Relaxed structures: amorphous Zn56Ge24In20 oxide

A learned potential made each cell by melting and quenching, and DFT then relaxed it at 0 K.

A cell of the glass, with its volume free (Ge10In8O55Zn23), relaxed in r2SCAN+rVV10:
96
Lattice="10.7573 0 0 0 10.7573 0 0 0 10.7573" pbc="T T T"
Zn 8.944 3.211 0.249
In 5.837 3.862 0.235
O 3.846 10.71 0.258
O 8.401 9.108 0.419
O 2.07 7.64 0.55
Ge 10.475 0.591 0.662
Zn 5.72 10.212 0.684
In 0.833 5.868 0.814
O 0.843 1.893 0.877
O 7.69 6.356 1.15
In 2.907 1.549 1.198
O 10.123 4.421 1.246
Zn 3.167 9.028 1.236
O 4.753 5.444 1.39
O 4.701 2.638 1.566
O 7.391 3.388 1.582
O 5.123 8.684 1.781
O 9.984 0.02 2.256
Zn 8.396 9.785 2.257
O 6.529 0.08 2.362
In 5.979 6.74 2.407
Zn 0.489 3.215 2.455
Zn 6.292 2.023 2.608
Zn 3.676 4.236 2.557
O 2.678 10.305 2.648
O 2.338 2.829 2.817
In 8.648 4.659 2.81
O 1.428 5.716 2.841
O 7.422 8.569 3.32
Ge 5.764 9.349 3.404
O 9.643 2.95 3.497
O 0.478 8.528 3.47
O 9.614 6.35 3.818
O 7.089 5.629 3.861
Ge 0.544 6.803 3.87
Ge 1.574 9.851 3.931
Zn 9.777 1.16 3.997
O 5.062 7.781 4.1
O 4.038 4.724 4.397
O 0.845 0.593 4.458
O 6.156 2.618 4.519
Zn 2.23 1.985 4.572
Zn 8.133 7.255 4.625
O 5.503 10.348 4.843
Zn 5.882 4.585 4.915
O 8.939 0.11 5.427
O 1.209 3.374 5.421
O 2.33 9.236 5.417
O 1.237 6.619 5.479
In 2.435 4.946 5.612
O 3.648 1.389 5.769
Ge 5.311 1.889 5.863
Zn 5.559 7.447 5.888
Zn 7.161 10.151 6.006
Zn 3.884 10.147 6.063
O 7.433 8.201 6.183
O 5.781 5.696 6.603
Zn 1.114 8.189 6.587
Zn 0.121 2.641 6.719
O 8.922 3.133 6.919
O 6.135 0.801 7.008
Ge 9.809 10.597 6.958
O 5.51 3.172 7.179
O 10.174 8.896 7.175
O 0.446 0.823 7.33
O 9.658 5.932 7.314
O 4.704 8.53 7.251
Zn 8.739 7.541 7.495
O 3.145 4.792 7.582
Ge 4.896 4.746 7.769
O 8.495 0.244 8.065
In 7.477 2.216 8.123
Ge 9.475 4.428 8.091
O 3.197 10.366 8.207
O 1.841 7.92 8.371
O 0.286 3.686 8.47
Ge 3.423 8.617 8.495
Zn 1.581 0.683 8.908
Zn 6.069 8.319 8.917
Zn 2.103 3.828 9.109
O 7.695 7.407 9.146
In 4.623 0.902 9.183
O 8.274 4.003 9.342
O 5.172 5.097 9.442
O 2.844 2.046 9.506
O 6.176 10.148 9.579
O 6.165 2.169 9.735
O 4.348 7.909 9.807
Zn 8.076 10.511 9.865
Zn 0.78 8.411 10.022
O 0.524 10.315 10.207
O 10.181 7.049 10.462
Zn 3.686 6.241 10.625
O 9.024 1.28 10.684
O 2.359 4.84 10.695
Ge 8.471 7.387 10.739

A cell of the glass, with its volume free (Ge10In8O55Zn23), relaxed in r2SCAN+rVV10:
96
Lattice="10.6334 0 0 0 10.6334 0 0 0 10.6334" pbc="T T T"
O 8.082 8.432 0.032
O 4.47 0.126 0.131
Zn 6.163 1.13 0.215
Ge 10.589 5.905 0.283
O 1.716 10.106 0.324
Zn 2.547 3.706 0.434
O 5.686 3.104 0.56
O 8.837 5.75 0.601
O 0.354 7.55 0.739
Zn 7.739 3.367 0.942
O 5.68 6.484 1.037
O 0.052 1.78 1.113
O 0.836 4.626 1.105
Ge 4.002 7.008 1.115
Zn 9.354 8.474 1.513
O 7.479 1.464 1.632
O 3.33 5.461 1.674
In 3.14 0.242 1.799
O 2.728 2.4 1.854
Zn 5.315 4.557 1.892
Zn 9.207 0.952 2.137
O 3.655 8.33 2.344
O 7.278 4.358 2.539
Zn 8.431 5.842 2.518
O 10.056 9.932 2.498
Zn 0.914 2.1 2.988
In 1.621 5.14 2.997
O 8.208 7.666 3.009
Zn 6.392 1.501 3.165
O 4.572 0.804 3.29
O 1.759 0.307 3.377
O 10.237 5.61 3.425
Zn 3.603 2.655 3.604
O 4.812 4.136 3.778
O 1.092 8.213 3.757
O 7.208 10.157 3.78
Ge 2.798 8.007 3.912
O 9.783 1.721 3.99
Ge 0.437 9.868 4.014
O 1.754 3.475 4.243
O 2.842 6.299 4.3
Zn 6.792 4.204 4.429
Ge 8.114 8.438 4.582
In 5.35 9.965 4.723
Zn 8.358 0.575 4.873
O 6.642 2.235 5.011
O 9.516 9.499 5.024
Ge 9.733 5.652 5.094
O 3.603 8.896 5.179
O 8.564 4.367 5.341
In 4.229 5.319 5.507
O 6.623 8.497 5.576
Zn 9.37 2.63 5.694
O 8.956 7.12 5.663
O 1.172 10.186 5.728
O 6.238 5.677 5.804
O 4.749 0.693 6.173
Zn 1.029 3.645 6.191
O 0.436 5.559 6.242
Zn 2.756 0.561 6.25
Ge 5.555 2.235 6.529
O 4.303 3.504 6.509
O 8.859 0.857 6.689
O 1.892 2.124 6.855
Zn 5.98 7.325 6.979
O 3.939 6.828 7.094
Zn 2.802 8.389 7.169
Zn 7.141 4.83 7.313
In 10.455 10.177 7.264
O 10.039 3.147 7.421
O 6.809 2.888 7.628
In 10.068 7.028 7.695
O 1.023 8.368 8.047
O 8.951 8.885 7.994
Zn 2.9 3.107 8.053
O 3.061 10.13 8.08
O 8.417 5.897 8.32
In 8.539 1.781 8.507
O 4.626 1.864 8.558
O 6.344 8.145 8.701
Zn 9.642 4.365 8.806
O 5.83 5.374 8.88
Zn 3.942 6.086 8.897
Ge 7.663 9.24 9.146
O 10.279 0.509 9.171
O 0.356 5.724 9.217
Ge 3.618 0.61 9.282
O 7.237 0.296 9.367
Zn 5.306 3.587 9.394
O 3.287 4.333 9.42
O 2.23 1.733 9.759
O 8.616 3.216 9.944
In 7.149 6.53 10.049
Zn 1.544 8.393 10.004
O 3.312 7.462 10.202
Ge 0.776 0.896 10.441

A cell of the glass, with its volume free (Ge10In8O55Zn23), relaxed in r2SCAN+rVV10:
96
Lattice="10.6142 0 0 0 10.6142 0 0 0 10.6142" pbc="T T T"
O 2.963 9.293 0.323
O 6.681 1.887 0.576
O 3.177 6.24 0.556
O 3.776 1.401 0.798
O 9.423 2.187 0.858
O 7.41 4.861 0.915
Zn 5.056 9.034 0.905
Ge 8.011 0.737 1.068
In 7.32 6.934 1.064
In 0.747 1.581 1.247
Ge 3.376 3.071 1.185
Zn 9.094 4.024 1.453
O 0.118 5.015 1.451
Zn 10.459 7.058 1.544
O 6.797 9.968 1.501
Zn 5.328 0.816 1.906
O 4.598 4.078 1.876
Zn 4.002 5.944 2.325
O 0.751 10.498 2.333
O 1.999 2.863 2.354
O 5.653 7.051 2.437
In 2.343 9.254 2.388
O 1.524 7.347 2.494
O 8.8 7.391 2.524
Zn 6.402 4.03 2.71
O 4.289 9.814 2.663
O 8.632 0.554 2.755
Zn 1.097 4.441 3.084
O 5.955 2.004 3.327
O 8.312 4.038 3.284
Zn 8.074 9.307 3.269
O 2.751 5.522 3.823
Zn 8.489 2.212 3.864
Zn 8.971 5.794 3.909
Zn 0.056 0.111 4.082
O 5.675 5.169 4.191
Ge 6.046 6.959 4.242
O 10.386 2.128 4.345
O 0.219 5.726 4.332
Ge 1.597 6.911 4.326
O 6.665 8.657 4.324
O 1.76 8.749 4.531
Zn 4.867 9.345 4.451
Ge 5.69 1.714 5.02
Zn 4.031 4.609 4.975
O 4.495 7.491 5.059
O 9.276 9.776 5.065
O 7.657 6.481 5.186
O 4.769 0.295 5.521
O 7.374 1.945 5.567
O 4.44 2.788 5.68
O 1.115 0.521 5.847
Ge 0.047 2.139 6.087
O 1.783 6.88 6.209
In 3.03 1.14 6.481
O 9.421 3.505 6.476
In 1.399 9.003 6.589
O 1.503 2.959 6.705
Zn 4.078 6.954 6.849
Ge 8.981 10.001 6.769
O 3.695 4.995 6.856
Ge 7.411 6.027 6.865
O 6.851 4.346 6.966
Zn 1.756 5.113 7.034
O 9.462 1.128 7.217
Ge 7.86 2.799 7.17
O 6.08 6.976 7.499
O 7.418 9.858 7.485
O 10.194 8.99 7.618
O 2.848 9.94 7.698
In 4.861 3.55 7.77
O 8.893 6.247 7.756
O 6.393 2.084 7.993
Zn 9.727 4.588 8.203
O 3.535 1.989 8.348
O 0.9 4.696 8.704
O 3.442 6.992 8.687
Zn 1.779 2.881 8.846
In 6.581 8.5 8.844
O 8.535 3.176 8.91
Zn 9.705 7.671 8.998
Zn 6.7 0.694 9.242
Zn 9.712 1.51 9.364
O 5.286 4.64 9.517
In 3.322 0.239 9.573
O 5.322 10.024 9.607
O 1.035 1.298 9.787
Ge 4.41 6.118 9.898
O 8.471 0.184 10.036
Zn 2.226 7.839 10.006
O 8.142 7.871 10.04
Zn 6.944 3.58 10.181
O 0.467 7.198 10.263
O 2.596 3.757 10.413
O 5.557 7.366 10.435
Zn 1.332 5.287 10.552

A cell of the glass, with its volume free (Ge10In8O55Zn23), relaxed in r2SCAN+rVV10:
96
Lattice="10.7685 0 0 0 10.7685 0 0 0 10.7685" pbc="T T T"
Zn 7.128 4.91 0.092
O 9.533 0.63 0.627
O 0.229 4.775 0.721
O 3.648 4.647 0.804
O 4.867 7.38 0.779
O 6.297 10.119 0.919
Ge 7.87 0.264 1.079
Ge 3.502 6.378 1.184
Zn 4.557 0.321 1.353
Zn 0.409 2.968 1.47
O 10.742 7.86 1.472
Ge 9.003 8.09 1.55
O 7.026 4.335 1.925
Zn 0.719 6.105 2.033
Zn 5.791 8.689 2.058
O 7.366 1.565 2.173
O 8.174 6.757 2.257
O 4.75 2.021 2.386
Zn 3.432 3.592 2.408
O 8.428 9.579 2.41
O 2.613 6.598 2.675
Ge 6.236 3 2.847
O 1.777 2.9 2.872
O 4.15 10.042 2.924
O 9.751 3.224 2.983
Zn 8.843 5.017 2.973
O 4.979 4.331 3.516
Zn 6.192 5.996 3.484
O 5.289 7.607 3.467
Zn 3.486 8.237 3.513
Zn 8.66 1.822 3.64
O 0.012 5.582 3.792
Zn 4.059 0.823 4.031
O 1.69 8.573 4.278
Zn 8.267 9.42 4.306
O 7.031 2.764 4.428
In 0.574 3.651 4.358
O 2.128 0.646 4.682
O 7.677 5.535 4.664
O 8.715 0.377 4.839
Zn 0.72 6.984 4.806
Zn 4.367 3.979 5.292
O 7.413 8.155 5.324
Ge 1.604 9.926 5.354
O 4.355 1.927 5.62
O 2.39 4.054 5.629
O 9.892 7.474 5.794
O 0.208 2.41 6.01
Zn 7.429 3.896 5.992
Ge 8.347 6.598 5.974
In 2.308 2.023 6.281
O 4.689 7.302 6.251
O 0.186 10.103 6.37
In 9.563 0.997 6.537
O 1.716 6.887 6.642
O 5.605 4.368 6.736
O 2.768 9.461 6.664
O 8.932 4.967 6.758
In 6.194 8.633 6.923
Ge 3.224 7.724 7.008
Zn 5.627 1.515 7.053
Zn 1.708 4.988 7.195
O 7.601 2.034 7.301
In 10.652 8.365 7.55
O 7.578 7.029 7.571
O 5.446 10.447 7.593
O 2.238 1.275 8.192
O 8.884 9.239 8.319
Ge 4.939 4.318 8.365
O 3.248 4.833 8.442
O 0.584 4.113 8.519
O 9.757 1.301 8.644
O 3.52 8.089 8.707
O 4.983 2.59 8.761
In 9.502 5.129 8.784
In 2.763 10.085 8.818
O 10.665 6.858 8.921
Ge 8.12 2.039 9.023
Zn 0.662 2.2 9.038
Ge 8.029 7.881 9.229
O 6.331 8.475 9.201
O 0.836 9.451 9.316
O 5.719 5.345 9.533
Zn 4.97 7.14 9.629
Zn 5.852 10.372 9.563
O 8.305 3.612 9.715
Zn 3.449 2.016 9.783
Zn 9.885 10.295 9.853
O 7.246 0.924 10.039
O 8.269 6.318 10.074
In 1.88 4.678 10.187
O 4.012 0.173 10.266
Zn 0.716 7.793 10.427
O 1.772 2.537 10.618
O 2.282 6.712 10.697
O 8.606 8.806 10.743

A cell of the glass, with its volume free (Ge10In10O59Zn24), relaxed in r2SCAN+rVV10:
103
Lattice="10.8756 0 0 0 10.8756 0 0 0 10.8756" pbc="T T T"
O 9.782 0.527 0.024
O 4.36 2.05 0.655
O 7.408 2.455 0.763
Ge 5.804 3.081 0.83
O 0.836 8.689 0.767
O 5.855 4.863 0.912
O 1.484 5.858 0.851
O 2.092 0.224 0.967
Zn 7.612 5.703 1.056
Zn 4.186 5.835 1.191
O 9.372 6.948 1.227
Zn 5.245 8.823 1.205
Zn 2.044 3.838 1.358
In 0.161 10.502 1.531
Zn 7.124 0.579 1.615
In 9.36 2.817 1.57
O 6.729 7.576 1.556
Zn 3.731 0.644 1.858
Zn 2 7.576 1.911
Ge 8.314 8.184 2.007
In 10.65 5.587 2.093
O 3.946 7.52 2.117
O 8.789 9.851 2.158
O 5.433 10.543 2.279
O 0.417 3.573 2.435
O 8.68 4.708 2.485
O 3.42 4.52 2.564
O 5.688 2.804 2.801
O 8.52 1.487 2.865
O 3.059 1.825 3.349
O 0.199 0.281 3.422
O 0.668 6.961 3.392
Ge 4.117 3.214 3.528
O 8.295 7.594 3.737
Zn 4.762 7.122 3.898
Zn 9.233 10.864 3.969
Zn 7.124 2.073 4.074
Zn 5.901 10.055 4.05
Zn 1.649 0.895 4.393
Zn 0.808 3.694 4.35
In 8.233 5.035 4.55
O 6.157 5.842 4.618
O 2.925 7.685 4.654
O 7.258 0.234 4.772
Ge 1.452 6.805 4.974
O 5.291 8.627 5.045
O 9.87 3.799 5.109
O 4.243 3.608 5.24
O 6.965 3.472 5.348
O 1.687 5.112 5.374
Ge 8.835 8.006 5.386
O 9.579 9.59 5.469
O 0.946 2.275 5.746
O 2.693 0.11 5.803
O 9.34 6.376 5.784
Ge 5.502 4.735 5.881
In 3.445 9.142 6.028
O 0.789 7.617 6.369
O 8.929 1.619 6.519
Ge 10.217 2.819 6.589
O 4.403 5.966 6.682
O 7.635 8.341 6.686
In 7.944 10.511 6.705
Zn 5.764 7.664 6.858
Zn 2.797 4.832 7.085
In 2.181 1.317 7.407
In 7.055 2.458 7.389
Zn 10.593 6.052 7.376
O 6.283 4.389 7.475
O 6.271 0.575 7.568
O 9.598 4.301 7.742
O 4.535 9.061 7.729
O 3.213 3.091 8.004
Zn 0.653 8.698 7.977
O 0.304 2.303 8.146
O 1.325 5.321 8.33
O 8.971 10.378 8.536
O 1.09 10.549 8.483
O 10.054 7.45 8.699
O 6.259 7.227 8.774
Zn 8.118 7.591 8.847
Zn 10.383 0.788 8.954
Zn 5.318 10.594 9.046
O 3.558 0.813 9.143
O 8.229 2.404 9.1
Zn 4.264 7.847 9.249
O 2.142 8.108 9.174
Zn 0.888 3.746 9.335
In 5.775 5.279 9.303
Ge 8.907 3.954 9.39
Ge 3.734 2.511 9.714
O 5.384 3.251 9.765
O 7.909 5.31 9.928
Zn 1.994 6.302 9.866
O 3.973 6.066 10.107
In 2.402 9.98 10.138
Ge 8.403 10.394 10.205
O 2.271 3.163 10.503
O 4.419 9.392 10.472
Zn 10.382 7.823 10.559
O 8.545 8.696 10.601
O 6.787 10.837 10.598
O 10.154 3.824 10.674

A cell of the glass, with its volume free (Ge10In8O56Zn24), relaxed in r2SCAN+rVV10:
98
Lattice="10.7184 0 0 0 10.7184 0 0 0 10.7184" pbc="T T T"
O 4.86 7.766 0.019
Ge 10.007 1.061 0.08
O 9.983 2.868 0.092
O 4.527 4.426 0.423
In 6.438 1.031 0.579
Zn 5.622 6.07 0.83
O 1.735 3.889 0.877
O 9.588 5.579 0.916
O 0.605 7.851 0.916
O 8.381 8.736 0.858
Ge 4.082 9.008 0.971
O 0.356 0.031 1.073
O 8.484 0.88 1.23
O 5.412 10.055 1.509
Ge 3.231 4.399 1.64
O 2.856 0.92 1.715
Zn 10.098 9.144 1.689
In 10.59 3.856 2.011
O 5.896 2.33 2.136
Zn 6.907 8.817 2.118
O 8.252 3.935 2.213
O 2.918 8.65 2.16
O 3.462 6.035 2.252
Zn 1.589 6.896 2.373
O 6.551 6.919 2.392
Zn 8.393 6.037 2.474
Zn 1.258 0.72 2.841
Zn 4.212 1.677 2.895
O 10.674 2.077 3.133
O 3.415 3.446 3.133
O 0.698 5.318 3.149
Ge 6.994 3.21 3.228
In 8.96 0.892 3.331
Zn 5.188 6.288 3.544
O 9.919 9.774 3.512
O 7.269 9.823 3.895
O 6.356 4.611 4.065
Zn 2.94 8.602 4.064
O 8.87 6.813 4.249
O 1.276 7.698 4.282
O 7.665 2.069 4.365
O 5.055 1.001 4.516
O 4.755 8.859 4.496
O 1.949 10.443 4.538
Zn 3.191 4.539 4.718
Zn 8.622 8.663 4.765
Ge 5.835 10.202 4.868
In 0.129 5.929 5.032
Zn 0.381 9.218 5.022
O 4.12 6.359 5.051
Zn 7.689 5.512 5.257
O 9.286 4.53 5.77
Zn 5.094 2.37 5.902
O 1.705 4.716 5.896
O 3.122 2.011 5.997
Ge 2.309 0.491 6.11
O 4.552 4.142 6.199
O 9.646 9.49 6.3
Zn 4.316 8.499 6.396
O 6.579 6.476 6.513
Ge 4.931 5.78 6.649
O 5.961 9.882 6.61
O 0.86 1.119 6.838
O 0.254 6.829 6.922
Zn 1.764 3.036 6.986
O 3.235 10.062 7.122
O 8.835 2.058 7.252
Ge 9.368 3.742 7.338
O 3.742 7.012 7.425
Zn 9.958 0.394 7.5
O 5.611 2.035 7.728
In 1.781 5.766 7.765
Zn 9.945 8.151 7.755
O 0.252 3.903 8.07
In 4.862 0.163 8.225
Zn 7.215 6.2 8.445
Zn 7.435 1.711 8.506
O 8.31 4.532 8.485
O 5.292 5.362 8.497
O 2.74 3.968 8.623
O 8.415 7.78 8.857
O 0.404 9.133 8.995
In 4.743 3.423 9.2
O 9.189 0.394 9.36
Zn 4.106 6.674 9.363
O 6.502 10.633 9.481
O 2.155 6.822 9.631
Zn 8.03 9.477 9.705
Zn 1.178 3.403 9.777
O 3.997 1.308 9.914
O 1.144 1.4 9.851
O 6.734 2.722 10.075
Ge 1.375 8.328 10.13
O 2.825 9.622 10.407
O 7.16 5.914 10.467
In 8.214 4.122 10.634
Zn 8.844 7.035 10.643
Ge 2.5 0.734 10.711
